Relaxed structures from a DFT study of one Ne atom in hydrogenated amorphous silicon carbonitride (SiCN:H) with 39% H (modelled as Si36N22C28H54)

They can include metastable forms, forms that only their symmetry keeps from distorting, and reference structures, such as a clean host or a free molecule. Many lattices were held, and may come from another functional. Learned potentials proposed many of the starting structures, and made any amorphous part.

A cell of the film with one added Ne (28 C, 54 H, 22 N, 1 Ne and 36 Si atoms), relaxed in r2SCAN+rVV10:
141
Lattice="11.5422 -0.4428 -0.017 -0.4551 11.1188 -0.7802 -0.0184 -0.7588 11.5805" pbc="T T T"
H 0.415 0.943 -0.057
Si 1.499 5.245 0.024
Si 5.457 7.432 -0.04
Si 2.531 2.316 0.079
N 11.326 4.263 0.108
H 2.976 7.925 0.199
Si 4.745 4.524 0.259
H 4.452 0.861 0.365
H 6.055 8.664 0.545
N 5.622 3.07 0.57
H 1.506 6.554 0.735
Si 11.209 2.676 0.822
C 2.811 4.089 0.813
H 3.012 0.022 0.927
H 9.775 2.282 0.924
C 3.545 0.981 0.966
H 10.714 10.459 1.006
Si 7.709 5.464 1.1
C 5.792 5.93 1.066
H 8.419 7.743 1.425
H 1.376 0.027 1.849
Si 6.242 3.109 2.147
H 9.603 6.659 2.084
C 8.522 6.852 2.062
N 7.769 4.001 2.154
H 4.489 9.237 2.169
H 0.117 10.269 2.372
C 0.48 -0.007 2.462
C 0.44 3.158 2.503
Si 2.177 3.845 2.591
H 6.938 9.092 2.566
H 2.889 10.287 2.6
Si 4.048 1.327 2.725
H 9.402 1.087 2.901
N 5.884 1.592 2.916
Si 5.505 5.799 2.96
H -0.162 3.846 3.108
N 5.175 4.113 3.079
H 10.368 4.996 3.15
H 1.215 5.883 3.179
N 6.604 8.493 3.321
Si 0.126 1.566 3.415
N 3.118 2.661 3.432
Si 4.885 8.625 3.45
N 1.989 5.328 3.549
N 4.317 6.985 3.529
Si 7.77 7.277 3.729
N 3.57 0.073 3.774
N 9.97 1.063 3.751
Si 8.121 4.397 3.88
H -0.049 7.569 4.03
H 7.21 10.381 4.012
C 9.897 4.993 4.141
H 10.493 9.671 4.12
C 6.876 5.782 4.289
Si 4.304 3.388 4.435
Si 3.112 6.216 4.517
Si 6.52 1.614 4.583
H 0.847 1.625 4.7
H 10.392 4.205 4.724
N 9.007 7.677 4.841
N 4.251 9.555 4.793
Si 10.387 6.642 4.9
C 7.882 2.909 4.966
C 11.092 9.821 5.019
C 7.579 0.24 5.246
Si 9.056 1.365 5.167
H 9.054 8.589 5.272
H 0.028 9.322 5.311
Si 4.054 0.097 5.412
C 4.074 4.922 5.431
C 4.965 1.884 5.521
H 0.825 -0.174 5.563
N 2.546 7.389 5.729
Si 5.794 5.649 5.866
H 6.358 8.054 5.946
Si 3.939 8.45 6.141
H 11.176 1.628 6.223
H 1.029 4.503 6.199
H 7.233 0.095 6.278
C 5.56 7.46 6.416
H 3.001 0.166 6.454
C 10.216 1.251 6.627
H 7.879 9.717 6.581
C 11.009 6.65 6.672
Si 7.884 3.463 6.78
Si 1.325 6.854 6.932
H 10.723 7.659 7.013
Si 3.285 4.747 7.062
C 1.474 5.027 7.055
Si 10.691 -0.458 7.227
Si 5.176 2.671 7.188
C 8.731 9.868 7.249
N 9.502 3.951 7.274
C 6.296 4.331 7.269
H 7.773 2.138 7.472
H 5.719 7.556 7.493
H 4.457 10.347 7.559
N 3.624 3.195 7.706
H 8.961 8.914 7.736
C 3.734 9.525 7.652
H 2.739 9.958 7.77
Si 9.998 5.525 7.858
H 7.953 6.764 7.894
H 1.416 -0.297 7.977
Si 10.125 2.449 8.033
H 5.7 1.722 8.21
N 4.068 5.813 8.247
C 0.512 -0.032 8.545
N 8.682 6.394 8.5
N 1.816 7.339 8.545
H -0.132 10.258 8.462
N 0.257 2.862 8.633
H 3.97 8.97 8.563
Si 0.799 4.492 8.715
H 8.851 -0.558 8.814
Si 5.521 5.072 8.919
H 1.424 8.172 8.97
H 3.446 0.932 9.331
Si 3.373 3.322 9.41
C 10.902 5.036 9.363
H 6.255 7.337 9.387
Si 0.953 1.501 9.492
Si 2.927 6.33 9.451
H 8.214 2.402 9.722
C 9.308 2.359 9.709
C 2.811 1.661 9.84
C 2.149 4.674 9.894
H -0.234 6.351 9.91
C 6.356 6.389 9.944
N 4.861 3.919 10.102
H 9.62 1.444 10.228
Si 8.173 6.222 10.152
Si 10.006 3.919 10.572
H 3.847 8.232 10.712
H 8.738 7.381 10.903
C 3.687 7.169 10.959
N 8.542 4.766 11.112
Ne 7.447 -0.322 11.319
C 0.647 1.241 11.361
H 6.102 1.92 11.358

A cell of the film with one added Ne (28 C, 54 H, 22 N, 1 Ne and 36 Si atoms), relaxed in r2SCAN+rVV10:
141
Lattice="11.5422 -0.4428 -0.017 -0.4551 11.1188 -0.7802 -0.0184 -0.7588 11.5805" pbc="T T T"
H 0.412 0.946 -0.059
Si 1.499 5.248 0.021
Si 5.456 7.433 -0.043
Si 2.529 2.318 0.077
N 11.327 4.267 0.105
H 2.976 7.926 0.196
Si 4.745 4.524 0.256
H 4.447 0.861 0.363
H 6.05 8.662 0.549
N 5.621 3.07 0.568
H 1.507 6.558 0.731
Si 11.209 2.681 0.82
C 2.811 4.091 0.81
H 3.007 0.025 0.928
H 9.776 2.291 0.924
C 3.541 0.983 0.965
H 10.707 10.466 1.007
Ne 8.253 -0.248 1.108
Si 7.708 5.466 1.097
C 5.792 5.93 1.063
H 8.417 7.747 1.421
H 1.371 0.027 1.847
Si 6.242 3.111 2.145
H 9.602 6.663 2.079
C 8.521 6.856 2.058
N 7.768 4.003 2.152
H 4.49 9.241 2.166
H 0.111 10.273 2.372
C 0.475 -0.003 2.461
C 0.442 3.162 2.501
Si 2.178 3.849 2.588
H 6.938 9.094 2.561
H 2.887 10.29 2.599
Si 4.047 1.33 2.723
H 9.407 1.127 2.9
N 5.883 1.595 2.914
Si 5.505 5.802 2.957
H -0.161 3.851 3.105
N 5.174 4.116 3.077
H 10.368 4.998 3.147
H 1.216 5.887 3.175
N 6.604 8.495 3.317
Si 0.127 1.572 3.414
N 3.118 2.664 3.431
Si 4.885 8.628 3.447
N 1.99 5.332 3.546
N 4.317 6.988 3.526
N 9.971 1.078 3.75
Si 7.77 7.28 3.725
N 3.568 0.076 3.772
Si 8.12 4.4 3.877
H -0.049 7.571 4.027
H 7.218 10.388 3.995
C 9.896 4.995 4.138
H 10.489 9.677 4.118
C 6.876 5.786 4.286
Si 4.304 3.391 4.433
Si 3.112 6.219 4.514
Si 6.52 1.616 4.58
H 0.85 1.628 4.699
H 10.392 4.207 4.721
N 9.007 7.679 4.838
N 4.251 9.558 4.79
Si 10.387 6.644 4.897
C 7.88 2.912 4.964
C 11.089 9.824 5.016
C 7.581 0.241 5.239
Si 9.056 1.37 5.167
H 9.056 8.592 5.267
H 0.025 9.324 5.305
Si 4.053 0.1 5.41
C 4.074 4.925 5.429
C 4.965 1.886 5.519
H 0.821 -0.17 5.56
N 2.546 7.392 5.726
Si 5.794 5.652 5.863
H 6.358 8.056 5.943
Si 3.939 8.453 6.138
H 11.175 1.628 6.222
H 1.029 4.505 6.196
H 7.232 0.084 6.268
C 5.56 7.463 6.413
H 3.001 0.168 6.453
C 10.214 1.253 6.627
H 7.879 9.717 6.578
C 11.009 6.652 6.668
Si 7.883 3.466 6.778
Si 1.325 6.856 6.929
H 10.723 7.661 7.01
Si 3.285 4.749 7.06
C 1.474 5.03 7.052
Si 10.689 -0.457 7.226
Si 5.176 2.674 7.185
C 8.731 9.867 7.248
N 9.502 3.954 7.271
C 6.295 4.334 7.267
H 7.772 2.14 7.469
H 5.719 7.558 7.491
C 3.731 9.527 7.649
H 4.452 10.352 7.557
N 3.623 3.197 7.703
H 8.961 8.911 7.73
H 2.735 9.958 7.767
Si 9.997 5.527 7.855
H 7.951 6.764 7.891
H 1.415 -0.291 7.972
Si 10.125 2.452 8.03
H 5.699 1.725 8.208
N 4.068 5.815 8.244
C 0.513 -0.03 8.542
N 8.681 6.395 8.497
N 1.815 7.341 8.542
H -0.128 10.259 8.458
N 0.257 2.864 8.63
H 3.968 8.973 8.559
Si 0.799 4.495 8.712
H 8.85 -0.563 8.815
Si 5.521 5.073 8.917
H 1.424 8.174 8.967
H 3.444 0.933 9.33
Si 3.373 3.324 9.407
C 10.902 5.039 9.36
Si 2.927 6.332 9.449
H 6.254 7.337 9.384
Si 0.952 1.503 9.49
H 8.215 2.405 9.72
C 9.309 2.362 9.706
C 2.81 1.663 9.838
C 2.149 4.676 9.891
H -0.233 6.354 9.906
C 6.356 6.391 9.942
N 4.861 3.92 10.099
Si 8.173 6.224 10.149
H 9.622 1.447 10.226
Si 10.006 3.922 10.57
H 3.846 8.233 10.71
H 8.742 7.381 10.899
C 3.686 7.17 10.956
N 8.541 4.767 11.109
C 0.645 1.244 11.359
H 6.1 1.917 11.357

A cell of the film with one added Ne (28 C, 54 H, 22 N, 1 Ne and 36 Si atoms), relaxed in r2SCAN+rVV10:
141
Lattice="11.5422 -0.4428 -0.017 -0.4551 11.1188 -0.7802 -0.0184 -0.7588 11.5805" pbc="T T T"
H 0.42 0.945 -0.06
Si 1.508 5.245 0.02
Si 5.467 7.431 -0.045
Si 2.538 2.315 0.076
N 11.335 4.265 0.104
Ne 7.88 0.281 0.234
H 2.986 7.924 0.194
Si 4.753 4.522 0.254
H 4.457 0.859 0.361
H 6.065 8.662 0.542
N 5.629 3.067 0.566
H 1.517 6.555 0.73
Si 11.217 2.679 0.819
C 2.819 4.088 0.809
H 3.016 0.022 0.925
H 9.784 2.29 0.923
C 3.55 0.98 0.963
H 10.721 10.46 0.998
Si 7.717 5.463 1.095
C 5.801 5.928 1.061
H 8.426 7.743 1.419
H 1.384 0.02 1.848
Si 6.251 3.107 2.143
N 7.777 3.998 2.149
H 9.611 6.659 2.078
C 8.53 6.852 2.057
H 4.498 9.236 2.164
H 0.117 10.267 2.368
C 0.485 -0.009 2.457
C 0.449 3.157 2.5
Si 2.185 3.844 2.587
H 6.947 9.092 2.564
H 2.897 10.285 2.597
Si 4.055 1.326 2.722
H 9.408 1.081 2.896
N 5.892 1.59 2.912
Si 5.514 5.798 2.956
H -0.153 3.844 3.106
N 5.183 4.112 3.075
H 10.377 4.993 3.146
H 1.224 5.883 3.174
N 6.613 8.492 3.317
Si 0.133 1.565 3.409
N 3.126 2.66 3.43
Si 4.894 8.624 3.446
N 1.998 5.327 3.545
N 4.326 6.984 3.525
N 9.976 1.061 3.745
Si 7.778 7.276 3.724
N 3.577 0.072 3.77
Si 8.129 4.395 3.875
H -0.04 7.568 4.025
H 7.217 10.378 4.013
C 9.905 4.991 4.136
H 10.501 9.67 4.118
C 6.885 5.781 4.284
Si 4.313 3.387 4.431
Si 3.121 6.215 4.512
Si 6.529 1.612 4.579
H 0.854 1.622 4.695
H 10.4 4.203 4.72
N 9.016 7.675 4.837
N 4.26 9.554 4.788
Si 10.396 6.64 4.895
C 7.89 2.907 4.962
C -0.443 10.262 5.035
C 7.587 0.238 5.243
Si 9.064 1.363 5.163
H 9.065 8.588 5.265
H 0.035 9.32 5.309
Si 4.062 0.096 5.408
C 4.083 4.921 5.427
C 4.973 1.882 5.517
H 0.832 -0.176 5.563
N 2.556 7.388 5.725
Si 5.803 5.647 5.861
H 6.367 8.052 5.941
Si 3.948 8.449 6.137
H 11.184 1.625 6.219
H 1.038 4.502 6.194
H 7.242 0.097 6.276
C 5.569 7.459 6.411
H 3.009 0.164 6.451
C 10.224 1.25 6.624
H 7.888 9.707 6.578
C 11.018 6.649 6.667
Si 7.892 3.462 6.776
Si 1.334 6.853 6.928
H 10.732 7.658 7.008
Si 3.294 4.745 7.058
C 1.483 5.026 7.051
Si 10.697 -0.46 7.226
Si 5.185 2.67 7.184
C 8.737 9.866 7.248
N 9.511 3.951 7.269
C 6.304 4.33 7.265
H 7.782 2.137 7.469
H 5.728 7.554 7.489
C 3.742 9.524 7.647
H 4.464 10.347 7.555
N 3.632 3.194 7.702
H 8.97 8.915 7.74
H 2.746 9.956 7.766
Si 10.007 5.524 7.853
H 7.962 6.763 7.889
H 1.421 -0.3 7.977
Si 10.133 2.449 8.028
H 5.709 1.721 8.205
N 4.077 5.812 8.242
C 0.518 -0.033 8.544
N 8.691 6.393 8.495
N 1.825 7.338 8.541
H -0.127 10.258 8.462
N 0.266 2.861 8.628
H 3.979 8.969 8.558
Si 0.808 4.492 8.711
H 8.851 -0.558 8.809
Si 5.53 5.07 8.915
H 1.432 8.171 8.966
H 3.453 0.93 9.329
Si 3.381 3.321 9.406
C 10.911 5.036 9.359
Si 2.937 6.329 9.447
H 6.264 7.334 9.381
Si 0.96 1.501 9.489
H 8.224 2.4 9.72
C 9.318 2.358 9.705
C 2.818 1.66 9.836
C 2.158 4.674 9.89
H -0.225 6.351 9.905
C 6.365 6.387 9.939
N 4.869 3.917 10.098
Si 8.182 6.221 10.147
H 9.631 1.444 10.224
Si 10.015 3.918 10.568
H 3.857 8.232 10.707
H 8.747 7.381 10.897
C 3.697 7.168 10.954
N 8.551 4.765 11.108
C 0.653 1.242 11.358
H 6.108 1.914 11.355

A cell of the film with one added Ne (28 C, 54 H, 22 N, 1 Ne and 36 Si atoms), relaxed in r2SCAN+rVV10:
141
Lattice="11.5422 -0.4428 -0.017 -0.4551 11.1188 -0.7802 -0.0184 -0.7588 11.5805" pbc="T T T"
H 0.415 0.948 -0.062
Si 1.5 5.25 0.019
Si 5.459 7.436 -0.045
Si 2.53 2.32 0.075
N 11.327 4.269 0.104
H 2.979 7.936 0.192
Si 4.747 4.527 0.253
H 4.447 0.867 0.36
H 6.057 8.666 0.545
N 5.622 3.072 0.566
H 1.508 6.56 0.729
Si 11.209 2.682 0.817
C 2.812 4.093 0.809
H 3.009 0.027 0.923
H 9.776 2.288 0.92
C 3.542 0.986 0.962
H 10.715 10.466 0.999
Si 7.71 5.468 1.095
C 5.793 5.933 1.061
H 8.419 7.749 1.42
H 1.378 0.028 1.848
Si 6.243 3.113 2.143
N 7.77 4.005 2.149
H 9.603 6.664 2.079
C 8.523 6.857 2.057
H 4.491 9.241 2.164
H 0.112 10.273 2.368
C 0.479 -0.003 2.458
C 0.441 3.162 2.499
Si 2.177 3.849 2.586
H 6.939 9.098 2.565
H 2.89 10.291 2.595
Si 4.048 1.331 2.72
H 9.403 1.091 2.898
N 5.885 1.595 2.911
Si 5.506 5.803 2.955
H -0.162 3.85 3.104
N 5.176 4.117 3.075
H 10.369 4.999 3.145
H 1.216 5.888 3.174
N 6.605 8.497 3.318
Si 0.127 1.571 3.41
N 3.118 2.666 3.429
Si 4.886 8.629 3.446
N 1.99 5.332 3.545
N 4.318 6.989 3.524
N 9.971 1.067 3.747
Si 7.771 7.281 3.724
N 3.57 0.077 3.769
Si 8.122 4.401 3.875
H -0.047 7.573 4.025
H 7.211 10.384 4.011
C 9.898 4.997 4.136
H 10.491 9.674 4.117
C 6.877 5.787 4.284
Si 4.305 3.392 4.431
Si 3.113 6.22 4.512
Si 6.521 1.617 4.578
H 0.849 1.629 4.695
H 10.393 4.209 4.719
N 9.009 7.681 4.836
N 4.252 9.559 4.788
Si 10.389 6.646 4.894
C 7.883 2.913 4.961
C 11.091 9.825 5.014
C 7.58 0.244 5.242
Si 9.057 1.369 5.163
H 9.052 8.589 5.274
H 0.028 9.326 5.307
Si 4.054 0.102 5.407
C 4.075 4.927 5.427
C 4.965 1.888 5.517
H 0.824 -0.17 5.557
N 2.548 7.393 5.724
Si 5.795 5.653 5.861
H 6.359 8.058 5.94
Si 3.94 8.454 6.137
H 11.177 1.631 6.219
H 1.03 4.508 6.194
H 7.234 0.102 6.275
H 3.001 0.17 6.45
C 5.561 7.465 6.411
C 10.217 1.255 6.623
H 7.878 9.724 6.579
C 11.01 6.654 6.666
Si 7.885 3.467 6.775
Si 1.327 6.858 6.927
H 10.724 7.663 7.008
Si 3.286 4.751 7.058
C 1.476 5.032 7.051
Si 10.691 -0.454 7.223
Si 5.177 2.675 7.183
C 8.732 9.872 7.246
N 9.503 3.956 7.268
C 6.297 4.335 7.264
H 7.775 2.142 7.468
H 5.721 7.561 7.489
C 3.733 9.529 7.647
H 4.455 10.353 7.554
N 3.625 3.199 7.702
H 8.96 8.916 7.73
H 2.738 9.962 7.766
Si 9.999 5.529 7.852
H 7.952 6.766 7.889
H 1.417 -0.29 7.97
Si 10.126 2.454 8.028
H 5.701 1.726 8.205
N 4.07 5.817 8.242
C 0.514 -0.027 8.54
N 8.683 6.398 8.495
N 1.817 7.343 8.54
H -0.128 10.262 8.456
N 0.258 2.867 8.628
H 3.971 8.976 8.558
Si 0.8 4.497 8.71
H 8.854 -0.556 8.813
Si 5.522 5.075 8.915
H 1.429 8.179 8.964
H 3.446 0.935 9.328
Si 3.374 3.326 9.405
C 10.904 5.041 9.358
Si 2.929 6.334 9.446
H 6.255 7.339 9.381
Si 0.953 1.505 9.487
H 8.216 2.406 9.718
C 9.31 2.364 9.704
C 2.811 1.665 9.836
C 2.151 4.679 9.889
H -0.232 6.357 9.904
C 6.358 6.393 9.939
N 4.862 3.922 10.097
Si 8.175 6.226 10.147
H 9.624 1.45 10.223
Si 10.008 3.924 10.568
H 3.853 8.238 10.702
Ne 6.676 -0.872 10.891
H 8.741 7.385 10.897
C 3.69 7.175 10.952
N 8.543 4.771 11.107
C 0.646 1.246 11.356
H 6.099 1.917 11.354

A cell of the film with one added Ne (28 C, 54 H, 22 N, 1 Ne and 36 Si atoms), relaxed in r2SCAN+rVV10:
141
Lattice="11.5422 -0.4428 -0.017 -0.4551 11.1188 -0.7802 -0.0184 -0.7588 11.5805" pbc="T T T"
Ne 0.412 8.992 -0.356
H 0.438 0.955 -0.065
Si 5.48 7.445 -0.055
Si 1.522 5.257 0.01
Si 2.554 2.327 0.067
N -0.193 4.719 0.112
Si 4.768 4.536 0.245
H 3 7.927 0.189
H 4.473 0.87 0.351
H 6.077 8.676 0.533
N 5.644 3.082 0.558
H 1.533 6.563 0.726
Si 11.233 2.69 0.812
C 2.835 4.101 0.798
H 3.032 0.033 0.914
H 9.8 2.297 0.916
C 3.567 0.992 0.953
H 10.751 10.495 1.036
Si 7.732 5.478 1.087
C 5.815 5.943 1.052
H 8.441 7.759 1.411
H 1.41 0.083 1.858
C 8.545 6.868 2.048
Si 6.265 3.124 2.135
N 7.791 4.015 2.142
H 9.625 6.674 2.07
H 4.513 9.252 2.156
H 0.177 10.311 2.387
C 0.522 0.037 2.482
C 0.463 3.185 2.493
Si 2.202 3.862 2.576
H 6.961 9.106 2.553
H 2.911 10.302 2.589
Si 4.071 1.341 2.711
H 9.436 1.126 2.895
N 5.907 1.606 2.903
Si 5.528 5.814 2.947
H -0.137 3.883 3.087
N 5.196 4.128 3.067
H 10.387 5.012 3.136
H 1.241 5.9 3.164
N 6.628 8.508 3.308
Si 0.154 1.607 3.426
N 3.14 2.675 3.418
Si 4.909 8.64 3.437
N 2.015 5.345 3.534
N 4.342 7 3.516
N 9.997 1.094 3.748
Si 7.793 7.292 3.715
N 3.594 0.087 3.762
Si 8.143 4.411 3.868
H -0.027 7.584 4.016
H 7.236 10.397 3.992
C 9.918 5.007 4.128
H 10.513 9.694 4.108
C 6.899 5.797 4.276
Si 4.326 3.402 4.422
Si 3.137 6.231 4.503
Si 6.542 1.627 4.57
H 0.868 1.682 4.715
H 10.415 4.219 4.709
N 9.031 7.691 4.827
N 4.274 9.569 4.781
Si 10.41 6.656 4.886
C 7.901 2.924 4.955
C -0.431 10.283 5.025
C 7.601 0.253 5.231
Si 9.075 1.382 5.161
H 9.08 8.605 5.254
H 0.051 9.341 5.293
Si 4.076 0.111 5.4
C 4.097 4.936 5.418
C 4.986 1.897 5.508
H 0.842 -0.15 5.556
N 2.569 7.403 5.715
Si 5.816 5.662 5.853
H 6.38 8.067 5.933
Si 3.961 8.463 6.128
H 11.191 1.637 6.218
H 1.053 4.514 6.184
H 7.253 0.101 6.261
H 3.023 0.179 6.442
C 5.582 7.474 6.403
C 10.231 1.261 6.622
H 7.898 9.724 6.565
C 11.032 6.662 6.657
Si 7.904 3.476 6.768
Si 1.348 6.865 6.917
Si 3.308 4.759 7.049
C 1.497 5.038 7.041
H 10.747 7.671 7.001
Si 10.707 -0.448 7.22
Si 5.198 2.685 7.175
C 8.748 9.872 7.236
N 9.523 3.962 7.26
C 6.317 4.345 7.257
H 7.792 2.151 7.461
H 5.741 7.569 7.481
H 4.477 10.36 7.548
C 3.754 9.537 7.639
N 3.646 3.208 7.693
H 8.978 8.915 7.716
Si 10.021 5.536 7.843
H 2.759 9.972 7.756
H 7.976 6.776 7.88
H 1.43 -0.296 7.974
Si 10.145 2.462 8.023
H 5.721 1.735 8.196
N 4.091 5.825 8.234
C 0.528 -0.024 8.54
N 8.706 6.406 8.486
N 1.838 7.35 8.529
H 3.988 8.982 8.55
H -0.122 10.27 8.461
N 0.278 2.872 8.621
Si 0.821 4.502 8.7
H 8.865 -0.559 8.805
Si 5.544 5.083 8.907
H 1.465 8.197 8.942
H 3.466 0.944 9.318
C 10.924 5.045 9.347
Si 3.395 3.335 9.397
Si 2.95 6.342 9.437
H 6.277 7.347 9.372
Si 0.973 1.511 9.482
H 8.236 2.417 9.713
C 9.33 2.372 9.699
C 2.831 1.673 9.827
C 2.171 4.687 9.88
H -0.208 6.359 9.888
C 6.38 6.401 9.93
N 4.883 3.93 10.089
Si 8.198 6.235 10.138
H 9.642 1.457 10.217
Si 10.029 3.932 10.56
H 3.863 8.244 10.705
C 3.708 7.179 10.947
H 8.764 7.394 10.888
N 8.566 4.78 11.1
H 6.123 1.929 11.347
C 0.669 1.253 11.352

A cell of the film with one added Ne (28 C, 54 H, 22 N, 1 Ne and 36 Si atoms), relaxed in r2SCAN+rVV10:
141
Lattice="11.5422 -0.4428 -0.017 -0.4551 11.1188 -0.7802 -0.0184 -0.7588 11.5805" pbc="T T T"
H 0.395 0.943 -0.061
Si 1.479 5.245 0.02
Si 5.438 7.432 -0.043
Si 2.51 2.316 0.077
N 11.306 4.263 0.105
H 2.959 7.931 0.193
Si 4.726 4.522 0.255
H 4.427 0.86 0.361
H 6.037 8.663 0.544
N 5.601 3.068 0.567
H 1.487 6.555 0.73
Si 11.189 2.676 0.819
C 2.791 4.089 0.81
H 2.987 0.023 0.926
H 9.755 2.283 0.922
C 3.522 0.981 0.964
H 10.694 10.461 1
Si 7.689 5.464 1.096
C 5.772 5.928 1.062
H 8.398 7.744 1.421
H 1.357 0.023 1.849
Si 6.223 3.108 2.144
H 9.582 6.66 2.079
C 8.502 6.853 2.058
N 7.749 4.001 2.151
H 4.471 9.237 2.166
H 0.092 10.268 2.369
C 0.459 -0.008 2.458
C 0.42 3.158 2.5
Si 2.157 3.845 2.588
H 6.919 9.093 2.565
H 2.869 10.287 2.597
Si 4.027 1.327 2.722
H 9.382 1.085 2.899
N 5.865 1.591 2.913
Si 5.486 5.799 2.957
H 11.36 3.402 3.088
N 5.155 4.112 3.076
H 10.349 4.995 3.147
H 1.196 5.884 3.175
N 6.585 8.493 3.319
Si 0.106 1.566 3.412
N 3.098 2.661 3.43
Si 4.866 8.625 3.447
N 1.97 5.328 3.546
N 4.298 6.984 3.526
N 9.95 1.062 3.748
Si 7.751 7.276 3.725
N 3.55 0.072 3.771
Si 8.102 4.397 3.876
H -0.068 7.568 4.027
H 7.19 10.379 4.012
C 9.878 4.992 4.137
H 10.474 9.67 4.117
C 6.857 5.782 4.285
Si 4.284 3.388 4.432
Si 3.093 6.216 4.513
Si 6.501 1.613 4.579
H 0.828 1.624 4.697
H 10.373 4.204 4.721
N 8.988 7.676 4.837
N 4.232 9.555 4.79
Si 10.368 6.641 4.896
C 7.862 2.908 4.963
C 11.072 9.82 5.015
C 7.559 0.239 5.243
Si 9.037 1.364 5.164
H 9.036 8.588 5.267
H 0.008 9.321 5.307
Si 4.034 0.097 5.409
C 4.055 4.922 5.428
C 4.945 1.883 5.518
H 0.805 -0.175 5.559
N 2.527 7.389 5.726
Si 5.775 5.648 5.863
H 6.339 8.053 5.942
Si 3.92 8.45 6.138
H 11.156 1.627 6.22
H 1.01 4.503 6.195
H 7.213 0.097 6.276
C 5.541 7.46 6.412
H 2.981 0.165 6.452
C 10.196 1.251 6.624
H 7.859 9.717 6.576
C 10.99 6.65 6.668
Si 7.864 3.462 6.777
Si 1.306 6.854 6.929
H 10.703 7.659 7.009
Si 3.265 4.746 7.059
C 1.455 5.027 7.052
Si 10.671 -0.459 7.224
Si 5.157 2.671 7.184
C 8.711 9.867 7.245
N 9.482 3.951 7.27
C 6.276 4.33 7.266
H 7.754 2.137 7.469
H 5.7 7.555 7.49
C 3.715 9.525 7.649
H 4.436 10.35 7.556
N 3.604 3.195 7.703
H 8.939 8.914 7.733
H 2.719 9.956 7.77
Si 9.978 5.525 7.854
H 7.933 6.764 7.89
H 1.396 -0.297 7.974
Si 10.105 2.449 8.029
H 5.68 1.721 8.206
N 4.049 5.813 8.243
C 0.493 -0.033 8.542
N 8.662 6.393 8.496
N 1.797 7.339 8.542
H -0.151 10.257 8.458
N 0.237 2.861 8.629
H 3.954 8.971 8.559
Si 0.779 4.492 8.712
H 8.83 -0.557 8.809
Si 5.502 5.07 8.916
H 1.406 8.172 8.967
H 3.426 0.931 9.329
Si 3.353 3.322 9.407
C 10.883 5.036 9.36
Si 2.909 6.329 9.448
H 6.235 7.335 9.382
Si 0.933 1.5 9.489
H 8.194 2.401 9.718
C 9.289 2.358 9.705
C 2.791 1.661 9.837
C 2.13 4.674 9.89
H -0.253 6.351 9.906
C 6.337 6.388 9.94
N 4.841 3.917 10.099
Si 8.154 6.222 10.148
H 9.601 1.443 10.224
Si 9.986 3.918 10.569
H 3.833 8.233 10.703
Ne 6.778 -0.763 10.879
H 8.72 7.38 10.898
C 3.669 7.171 10.954
N 8.522 4.765 11.108
C 0.626 1.241 11.358
H 6.08 1.915 11.355
